Tetragonal Ta4RhAu3 from first principles

Ta4RhAu3 was modelled from TaRh (P4/mmm; itself a constructed crystal) by replacing 75% of the Rh by Au in an ordered pattern.

Our DFT code relaxed the cell in r2SCAN, with our DFT code's soft PAW datasets, plane waves to 500 eV, Gaussian smearing of 0.1 eV. A copy was also relaxed with the hybrid HSE06 (our DFT code), PBEsol (our DFT code) and the machine-learned potential PET-OMat-S.

Computing times, on virtual CPUs of a shared AMD EPYC server
Method | k-points | One run
r2SCAN (our DFT code) | 9×9×9 | 72 s on 1 CPU
PBEsol (our DFT code) | 9×9×9 | 59 s on 1 CPU
SCAN (VASP) | 9×9×9 | not given
HSE06 (our DFT code) | 7×7×7 | 46 s on 8 CPUs
PET-OMat-S | n/a | under 1 s on 1 CPU
One run is the wall time to compute the 8-atom cell from scratch, at fixed geometry with those k-points, plus any analysis of its bands, orbitals and charges, which differs between methods.

HSE06 tends to make a metal's bands too wide and its moments too large, so a GGA is often nearer to measurement. The density of states is a broadened average over interpolated bands, and can be 20% or more from the value at the Fermi level itself.

Property | r2SCAN | HSE06 | PBEsol | PET-OMat-S
Formation energy (eV/atom) | −0.157 | −0.175 | −0.186 | −0.159
Volume per atom (Å³) | 16.74 | 16.69 | 16.44 | 17.09
Bulk modulus (GPa) | n/a | 225 | 230 | 200
Density of states within 0.4 eV of E_F (states/eV per atom) | 0.61 | 0.45 | 0.66 | n/a
Shear modulus (GPa) | n/a | 99 | 96 | 83
Debye temperature from elasticity (K) | n/a | 309 | 304 | 284

It has no band gap in r2SCAN, and the states at the Fermi level are mainly Ta d. It has none in HSE06 either.

At 0 K, r2SCAN finds no imaginary vibration at the zone centre.

The crystal is tetragonal (I4/mmm). Its primitive cell in POSCAR format:
Ta4RhAu3
1.0
2.8288 2.8288 4.1846
-2.8288 2.8288 -4.1846
-2.8288 -2.8288 4.1846
Au Rh Ta
3 1 4
Direct
0.5 0 0
0.5 0.5 0.5
0 0 0.5
0 0.5 0
0 0 0
0 0.5 0.5
0.5 0 0.5
0.5 0.5 0